Relaxed structures from a DFT study of Mg on Cd's site at the Cd core of the 30° Shockley partial in CdTe (F-43m)

They can include metastable forms and reference structures, such as a clean host or a free molecule. Learned potentials proposed many of the starting structures, and made any amorphous part.

The defect in the dipole's cell (Cd287MgTe288), relaxed in r2SCAN:
576
Lattice="24.8616 -22.7179 1.0841 23.4425 22.7179 -1.3517 0 0 18.5481" pbc="T T T"
Cd 33.18 11.871 -0.666
Te 30.52 10.886 -0.551
Cd 17.084 11.754 -0.553
Te 17.12 14.619 -0.551
Te 19.812 7.055 -0.49
Te 27.888 7.087 -0.455
Cd 30.543 8.062 -0.529
Te 22.477 10.844 -0.489
Cd 25.153 11.8 -0.489
Te 25.172 14.64 -0.464
Cd 19.812 15.554 -0.474
Cd 27.851 15.612 -0.506
Cd 27.957 4.256 -0.359
Cd 22.486 7.998 -0.449
Te 19.876 18.407 -0.392
Te 27.896 18.444 -0.421
Cd 22.574 19.372 -0.373
Te 30.88 -0.51 -0.131
Cd 17.449 0.372 -0.055
Cd 25.519 0.468 -0.137
Cd 33.489 0.517 -0.13
Te 20.359 -4.253 0.127
Cd 31.103 -3.35 0.108
Cd 23.016 -3.313 0.06
Te 36.62 -4.21 0.204
Te 17.768 -8.038 0.344
Cd 36.599 -7.098 0.323
Cd 15.046 -3.249 0.344
Cd 12.419 -7.078 0.614
Cd 39.33 -3.383 0.605
Te 9.739 -8.034 0.731
Te 12.401 -4.283 0.689
Cd 7.136 -3.283 0.848
Te 39.592 -0.502 0.904
Te 47.584 -0.5 0.854
Cd 44.939 0.468 0.915
Te 7.232 -0.451 0.964
Cd 4.598 0.499 1.087
Te 4.87 3.332 1.326
Cd 7.594 4.251 1.337
Cd 39.955 4.379 1.317
Te 7.654 7.105 1.441
Te 39.93 7.18 1.405
Cd 37.234 0.76 1.568
Te 13.118 3.175 1.617
Te 37.253 3.515 1.636
Cd 10.372 7.975 1.554
Cd 34.539 8.132 1.626
Te 34.534 10.94 1.643
Cd 13.068 11.782 1.641
Te 15.761 7.033 1.735
Cd 15.777 4.164 1.784
Te 31.902 7.116 1.786
Cd 18.44 7.972 1.821
Te 18.442 10.832 1.773
Te 26.504 10.864 1.828
Cd 21.123 11.773 1.827
Cd 29.173 11.833 1.772
Te 21.153 14.623 1.845
Te 29.181 14.661 1.806
Te 21.267 3.299 1.936
Cd 31.938 4.296 1.868
Te 23.859 7.078 1.876
Cd 26.526 8.029 1.861
Cd 23.837 15.58 1.858
Te 23.893 18.422 1.94
Cd 26.58 19.4 1.906
Cd 13.596 0.303 1.988
Te 29.314 3.292 1.966
Cd 23.93 4.238 1.97
Te 26.877 -0.491 2.191
Te 34.872 -0.503 2.201
Cd 21.51 0.471 2.174
Cd 29.524 0.467 2.173
Te 18.874 -0.488 2.259
Cd 24.395 -18.446 2.439
Te 24.384 -4.257 2.383
Te 32.496 -4.269 2.441
Cd 27.052 -3.326 2.374
Te 21.706 -19.421 2.508
Te 24.47 -15.609 2.527
Cd 27.159 -14.66 2.501
Te 27.177 -11.816 2.524
Cd 29.865 -10.889 2.54
Te 21.785 -8.029 2.543
Te 29.852 -8.038 2.495
Cd 24.456 -7.091 2.485
Cd 35.185 -3.374 2.487
Cd 19.009 -3.311 2.453
Cd 19.177 -14.617 2.621
Te 35.245 -11.872 2.622
Cd 21.825 -10.855 2.568
Cd 32.54 -7.132 2.55
Te 16.373 -4.289 2.628
Te 19.148 -11.8 2.666
Te 37.944 -8.058 2.655
Cd 16.423 -7.098 2.672
Cd 13.776 -10.855 2.845
Cd 40.641 -7.159 2.848
Te 13.757 -8.046 2.913
Te 40.696 -4.289 2.922
Cd 43.412 -3.37 3.013
Cd 11.125 -3.281 3.035
Cd 8.412 -7.077 3.058
Te 8.441 -4.259 3.148
Te 43.59 -0.52 3.224
Cd 40.982 0.514 3.231
Te 11.189 -0.478 3.329
Cd 8.579 0.531 3.264
Te 3.264 -0.476 3.398
Cd 0.617 0.48 3.449
Te 41.182 3.318 3.621
Te 8.948 3.342 3.663
Cd 38.592 8.118 3.739
Cd 11.719 4.173 3.865
Te 11.7 7.042 3.896
Te 35.904 7.214 3.936
Cd 35.856 4.42 3.969
Cd 14.397 7.949 4.049
Te 14.406 10.826 3.974
Cd 33.181 11.873 3.971
Te 17.212 3.278 4.146
Cd 30.543 8.062 4.107
Te 22.478 10.849 4.149
Te 30.521 10.887 4.085
Cd 17.089 11.761 4.087
Cd 25.155 11.803 4.149
Te 17.122 14.624 4.087
Cd 27.851 15.613 4.131
Te 33.287 3.32 4.195
Cd 19.88 4.22 4.244
Te 19.816 7.068 4.153
Te 27.888 7.087 4.18
Cd 22.492 8.005 4.191
Te 25.173 14.642 4.173
Cd 19.815 15.554 4.165
Te 19.877 18.406 4.247
Te 27.896 18.446 4.213
Te 25.306 3.297 4.299
Cd 27.957 4.256 4.276
Cd 22.574 19.371 4.266
Te 14.905 -0.508 4.498
Te 22.875 -0.482 4.502
Te 30.877 -0.509 4.507
Cd 25.523 0.469 4.498
Cd 33.487 0.516 4.507
Cd 17.525 0.468 4.581
Cd 28.406 -18.446 4.733
Te 28.423 -4.264 4.703
Cd 23.025 -3.312 4.698
Cd 31.101 -3.349 4.744
Te 25.706 -19.404 4.753
Cd 20.427 -18.434 4.838
Te 28.489 -15.601 4.817
Cd 31.191 -14.677 4.849
Cd 25.835 -10.874 4.842
Te 25.809 -8.034 4.806
Cd 28.487 -7.109 4.807
Te 20.371 -4.262 4.77
Te 36.619 -4.214 4.84
Te 20.471 -15.607 4.932
Cd 23.154 -14.649 4.851
Te 23.155 -11.816 4.884
Te 31.213 -11.822 4.862
Cd 33.915 -10.924 4.941
Te 33.915 -8.052 4.877
Cd 20.435 -7.085 4.865
Cd 15.029 -3.285 4.945
Cd 17.805 -10.859 4.994
Te 17.773 -8.045 4.985
Cd 36.597 -7.102 4.958
Te 15.125 -11.79 5.154
Cd 12.422 -7.089 5.249
Cd 39.329 -3.387 5.242
Te 12.397 -4.285 5.348
Te 9.739 -8.031 5.369
Cd 7.139 -3.288 5.477
Te 39.591 -0.506 5.543
Te 47.582 -0.501 5.494
Te 7.247 -0.454 5.589
Cd 44.938 0.468 5.553
Cd 4.611 0.5 5.722
Cd 12.496 0.298 5.829
Te 4.879 3.332 5.962
Cd 7.609 4.245 5.995
Cd 39.954 4.377 5.96
Te 39.931 7.178 6.045
Te 7.659 7.1 6.087
Cd 37.234 0.758 6.207
Te 13.034 3.165 6.184
Cd 10.381 7.955 6.237
Te 37.252 3.513 6.274
Cd 34.538 8.133 6.264
Te 34.535 10.941 6.28
Cd 13.063 11.787 6.28
Cd 15.744 4.07 6.442
Te 15.738 6.969 6.375
Te 31.901 7.116 6.423
Te 18.433 10.812 6.41
Cd 29.174 11.831 6.409
Te 29.178 14.658 6.442
Cd 31.935 4.296 6.505
Te 23.863 7.078 6.513
Cd 18.407 7.946 6.461
Cd 26.53 8.029 6.498
Te 26.505 10.864 6.465
Cd 21.113 11.763 6.466
Te 21.15 14.615 6.483
Cd 23.834 15.577 6.496
Cd 26.583 19.398 6.543
Te 21.275 3.299 6.579
Te 29.311 3.293 6.603
Cd 23.937 4.24 6.609
Te 23.895 18.42 6.578
Te 26.875 -0.491 6.829
Te 34.871 -0.504 6.837
Cd 21.52 0.469 6.808
Cd 29.521 0.467 6.811
Te 18.885 -0.481 6.891
Te 24.385 -4.256 7.024
Cd 27.052 -3.325 7.013
Te 21.71 -19.422 7.15
Cd 24.397 -18.445 7.078
Cd 27.158 -14.658 7.136
Te 29.852 -8.037 7.13
Cd 24.456 -7.09 7.123
Te 32.496 -4.267 7.076
Cd 35.185 -3.375 7.123
Cd 18.994 -3.308 7.073
Te 24.47 -15.609 7.164
Te 27.176 -11.815 7.16
Cd 21.825 -10.855 7.207
Cd 29.864 -10.887 7.175
Te 21.785 -8.029 7.185
Cd 32.539 -7.13 7.182
Cd 19.178 -14.617 7.26
Te 35.246 -11.885 7.271
Te 19.149 -11.801 7.306
Te 37.943 -8.055 7.293
Cd 16.424 -7.082 7.301
Te 16.36 -4.277 7.259
Cd 13.775 -10.849 7.484
Cd 40.641 -7.159 7.486
Te 13.759 -8.041 7.553
Te 40.695 -4.289 7.561
Cd 8.408 -7.079 7.699
Cd 43.411 -3.369 7.651
Cd 11.086 -3.223 7.666
Te 8.426 -4.264 7.787
Te 43.589 -0.519 7.862
Cd 8.646 0.424 7.903
Cd 40.98 0.514 7.87
Te 3.268 -0.477 8.029
Cd 0.621 0.479 8.085
Te 11.235 -0.491 8.157
Te 8.93 3.278 8.311
Te 41.182 3.317 8.266
Cd 38.592 8.119 8.377
Cd 11.703 4.03 8.524
Te 11.709 6.947 8.549
Cd 35.856 4.42 8.605
Te 35.904 7.214 8.572
Te 14.4 10.814 8.606
Cd 33.181 11.871 8.608
Cd 14.379 7.937 8.672
Cd 30.543 8.061 8.745
Te 30.521 10.885 8.723
Cd 17.084 11.754 8.721
Te 17.12 14.618 8.722
Te 17.2 3.227 8.791
Te 33.287 3.32 8.831
Te 19.812 7.055 8.784
Te 27.888 7.087 8.819
Cd 22.486 7.998 8.825
Te 22.477 10.844 8.785
Cd 25.153 11.8 8.785
Te 25.172 14.64 8.81
Cd 19.812 15.554 8.801
Cd 27.851 15.612 8.768
Te 25.308 3.297 8.939
Cd 19.852 4.203 8.873
Cd 27.959 4.256 8.917
Te 19.876 18.406 8.884
Te 27.896 18.444 8.853
Cd 22.573 19.372 8.902
Te 14.865 -0.559 8.963
Te 22.871 -0.481 9.145
Te 30.878 -0.511 9.144
Cd 25.52 0.468 9.137
Cd 33.487 0.516 9.143
Cd 17.449 0.371 9.219
Te 28.425 -4.266 9.341
Cd 23.017 -3.312 9.335
Te 25.707 -19.405 9.391
Cd 28.407 -18.447 9.365
Te 25.81 -8.035 9.443
Cd 28.489 -7.11 9.444
Te 20.359 -4.252 9.402
Cd 31.102 -3.351 9.382
Cd 20.427 -18.436 9.478
Te 28.485 -15.602 9.452
Cd 23.155 -14.65 9.489
Cd 31.182 -14.671 9.482
Te 23.156 -11.817 9.521
Te 31.211 -11.817 9.497
Cd 25.836 -10.875 9.48
Te 33.913 -8.04 9.512
Cd 20.43 -7.076 9.503
Te 36.62 -4.212 9.478
Te 20.473 -15.609 9.57
Cd 17.804 -10.853 9.63
Cd 33.909 -10.908 9.572
Te 17.768 -8.038 9.619
Cd 36.599 -7.099 9.597
Cd 15.046 -3.249 9.619
Te 15.125 -11.789 9.791
Cd 12.42 -7.08 9.889
Cd 39.329 -3.384 9.881
Te 9.74 -8.035 10.005
Te 12.402 -4.285 9.964
Cd 7.136 -3.283 10.122
Te 47.584 -0.5 10.129
Te 7.233 -0.451 10.238
Te 39.592 -0.503 10.184
Cd 44.939 0.469 10.19
Cd 4.598 0.499 10.361
Te 4.87 3.332 10.6
Cd 7.594 4.251 10.611
Cd 39.955 4.375 10.604
Te 7.654 7.105 10.715
Te 39.93 7.177 10.683
Cd 37.233 0.759 10.846
Cd 10.372 7.975 10.828
Te 13.118 3.175 10.891
Te 37.25 3.513 10.911
Cd 34.54 8.132 10.902
Te 34.534 10.94 10.918
Cd 13.068 11.782 10.915
Te 15.761 7.032 11.008
Te 18.442 10.832 11.046
Cd 29.174 11.833 11.046
Cd 15.776 4.164 11.058
Cd 31.94 4.296 11.145
Te 23.859 7.078 11.15
Te 31.903 7.116 11.061
Cd 18.44 7.972 11.094
Cd 26.526 8.029 11.135
Te 26.504 10.864 11.102
Cd 21.123 11.774 11.101
Te 21.153 14.624 11.12
Te 29.181 14.661 11.079
Cd 23.837 15.58 11.132
Te 21.267 3.299 11.21
Te 29.315 3.292 11.242
Cd 23.93 4.238 11.244
Te 23.893 18.423 11.214
Cd 26.581 19.4 11.18
Cd 13.596 0.303 11.262
Cd 21.51 0.471 11.448
Cd 29.524 0.467 11.448
Te 18.874 -0.488 11.533
Te 26.877 -0.492 11.465
Te 34.87 -0.505 11.474
Cd 27.051 -3.326 11.648
Cd 24.396 -18.446 11.716
Te 24.384 -4.257 11.657
Te 32.496 -4.269 11.715
Cd 19.009 -3.311 11.727
Te 21.707 -19.421 11.791
Te 24.47 -15.61 11.803
Cd 27.159 -14.66 11.775
Te 27.177 -11.816 11.798
Cd 21.824 -10.856 11.842
Cd 29.864 -10.889 11.814
Te 21.785 -8.029 11.817
Te 29.852 -8.038 11.769
Cd 24.456 -7.091 11.759
Cd 32.539 -7.133 11.824
Cd 35.184 -3.375 11.76
Cd 19.177 -14.618 11.896
Te 35.245 -11.872 11.896
Te 19.148 -11.802 11.94
Te 37.944 -8.058 11.93
Cd 16.423 -7.098 11.946
Te 16.373 -4.29 11.902
Cd 13.777 -10.857 12.126
Cd 40.641 -7.16 12.123
Te 13.757 -8.047 12.189
Te 40.696 -4.291 12.197
Cd 8.412 -7.077 12.332
Cd 43.41 -3.367 12.288
Cd 11.125 -3.282 12.309
Te 8.441 -4.26 12.422
Te 43.588 -0.516 12.498
Cd 8.579 0.532 12.538
Cd 40.983 0.525 12.507
Te 11.189 -0.478 12.603
Te 3.264 -0.476 12.672
Cd 0.617 0.479 12.724
Te 8.948 3.342 12.937
Te 41.164 3.325 12.927
Cd 38.6 8.111 13.027
Cd 11.719 4.173 13.139
Cd 35.862 4.421 13.25
Te 11.701 7.042 13.17
Te 35.906 7.215 13.211
Te 14.406 10.826 13.248
Cd 33.181 11.874 13.245
Cd 14.397 7.949 13.323
Te 17.212 3.278 13.42
Te 19.816 7.068 13.427
Cd 30.543 8.062 13.381
Te 22.478 10.849 13.423
Te 30.521 10.887 13.359
Cd 17.09 11.76 13.362
Cd 25.155 11.803 13.423
Te 17.122 14.624 13.361
Te 25.173 14.642 13.447
Cd 19.815 15.556 13.44
Cd 27.852 15.613 13.405
Te 33.293 3.322 13.471
Cd 19.879 4.22 13.518
Te 27.888 7.087 13.455
Cd 22.491 8.005 13.465
Te 19.876 18.409 13.521
Te 27.897 18.446 13.487
Cd 22.574 19.371 13.54
Te 25.306 3.297 13.573
Cd 27.956 4.256 13.551
Te 14.905 -0.508 13.772
Te 22.875 -0.482 13.776
Te 30.879 -0.508 13.782
Cd 25.522 0.468 13.772
Cd 33.488 0.517 13.78
Cd 17.525 0.468 13.855
Te 25.708 -19.405 14.028
Cd 28.408 -18.445 14.007
Te 20.371 -4.263 14.044
Te 28.424 -4.264 13.978
Cd 23.025 -3.312 13.972
Cd 31.101 -3.349 14.018
Cd 20.415 -18.438 14.115
Te 28.49 -15.601 14.091
Cd 23.15 -14.651 14.126
Cd 31.191 -14.676 14.123
Te 31.213 -11.822 14.136
Cd 25.834 -10.874 14.116
Te 25.808 -8.035 14.08
Cd 20.435 -7.087 14.14
Cd 28.486 -7.109 14.081
Te 36.62 -4.213 14.114
Te 20.468 -15.609 14.208
Te 23.153 -11.817 14.158
Cd 33.915 -10.924 14.215
Te 33.915 -8.052 14.151
Cd 36.597 -7.101 14.232
Cd 15.029 -3.285 14.219
Cd 17.806 -10.861 14.268
Te 17.773 -8.046 14.259
Te 15.127 -11.797 14.431
Cd 12.422 -7.088 14.524
Cd 39.329 -3.384 14.515
Te 9.739 -8.031 14.643
Te 12.397 -4.284 14.623
Cd 7.139 -3.288 14.751
Te 39.592 -0.505 14.817
Te 47.581 -0.501 14.768
Cd 44.938 0.47 14.827
Te 7.248 -0.454 14.863
Cd 4.611 0.5 14.996
Cd 12.496 0.298 15.102
Te 4.88 3.332 15.236
Mg 39.934 4.357 15.239
Cd 7.61 4.245 15.269
Te 39.928 7.125 15.321
Te 7.66 7.1 15.361
Cd 37.238 0.765 15.483
Te 13.035 3.165 15.458
Cd 10.382 7.955 15.51
Cd 34.538 8.133 15.537
Te 37.277 3.523 15.552
Te 15.738 6.969 15.649
Te 34.534 10.941 15.554
Cd 13.064 11.787 15.554
Cd 15.744 4.07 15.716
Te 31.901 7.116 15.697
Cd 18.407 7.947 15.735
Te 18.433 10.812 15.684
Te 26.504 10.864 15.739
Cd 21.113 11.763 15.74
Cd 29.173 11.831 15.683
Te 29.178 14.658 15.717
Cd 31.935 4.297 15.779
Te 23.863 7.078 15.787
Cd 26.529 8.029 15.772
Te 21.15 14.616 15.757
Cd 23.834 15.577 15.77
Cd 26.583 19.398 15.817
Te 21.274 3.298 15.852
Te 29.311 3.293 15.877
Cd 23.936 4.24 15.882
Te 23.895 18.42 15.852
Te 26.875 -0.492 16.103
Te 34.876 -0.498 16.111
Cd 21.52 0.468 16.082
Cd 29.522 0.467 16.086
Te 18.885 -0.482 16.165
Te 24.384 -4.258 16.298
Cd 18.994 -3.309 16.347
Cd 27.052 -3.326 16.287
Te 21.708 -19.42 16.423
Cd 24.395 -18.445 16.351
Te 24.47 -15.609 16.437
Cd 27.158 -14.658 16.41
Te 27.177 -11.815 16.434
Cd 29.864 -10.886 16.449
Te 29.853 -8.036 16.404
Cd 24.454 -7.093 16.397
Te 32.498 -4.264 16.35
Cd 35.188 -3.371 16.396
Cd 19.16 -14.626 16.535
Te 35.247 -11.884 16.545
Cd 21.821 -10.861 16.481
Te 21.784 -8.033 16.459
Cd 32.54 -7.128 16.456
Te 16.36 -4.278 16.533
Te 19.145 -11.81 16.58
Te 37.943 -8.055 16.567
Cd 16.423 -7.082 16.575
Cd 13.775 -10.849 16.758
Te 13.759 -8.041 16.826
Cd 40.641 -7.158 16.76
Te 40.695 -4.289 16.833
Cd 43.409 -3.366 16.925
Cd 11.085 -3.222 16.939
Cd 8.408 -7.079 16.973
Te 8.425 -4.264 17.061
Te 43.586 -0.515 17.135
Cd 40.982 0.527 17.143
Cd 8.645 0.425 17.177
Te 3.268 -0.477 17.303
Te 11.234 -0.49 17.431
Cd 0.621 0.479 17.358
Te 41.161 3.337 17.506
Te 8.93 3.279 17.585
Cd 38.598 8.114 17.638
Cd 11.703 4.03 17.798
Te 11.709 6.947 17.823
Te 35.906 7.216 17.845
Cd 35.859 4.423 17.879
Cd 14.379 7.937 17.946
Te 14.401 10.815 17.88
Te 17.2 3.227 18.065
Te 33.291 3.321 18.104
Cd 19.852 4.203 18.147
Te 14.865 -0.559 18.237
Te 25.307 3.296 18.212
Te 22.871 -0.481 18.418
Cd 28.408 -18.446 18.639
Te 28.426 -4.265 18.615
Te 25.708 -19.405 18.663
Cd 20.417 -18.435 18.749
Te 28.485 -15.601 18.726
Te 25.81 -8.035 18.717
Cd 28.489 -7.11 18.718
Te 20.471 -15.608 18.842
Cd 23.153 -14.65 18.762
Cd 31.183 -14.67 18.755
Te 23.156 -11.817 18.795
Te 31.211 -11.816 18.771
Cd 25.836 -10.874 18.753
Cd 33.909 -10.907 18.846
Te 33.914 -8.039 18.786
Cd 20.43 -7.077 18.777
Cd 17.804 -10.854 18.903
Te 15.126 -11.794 19.062
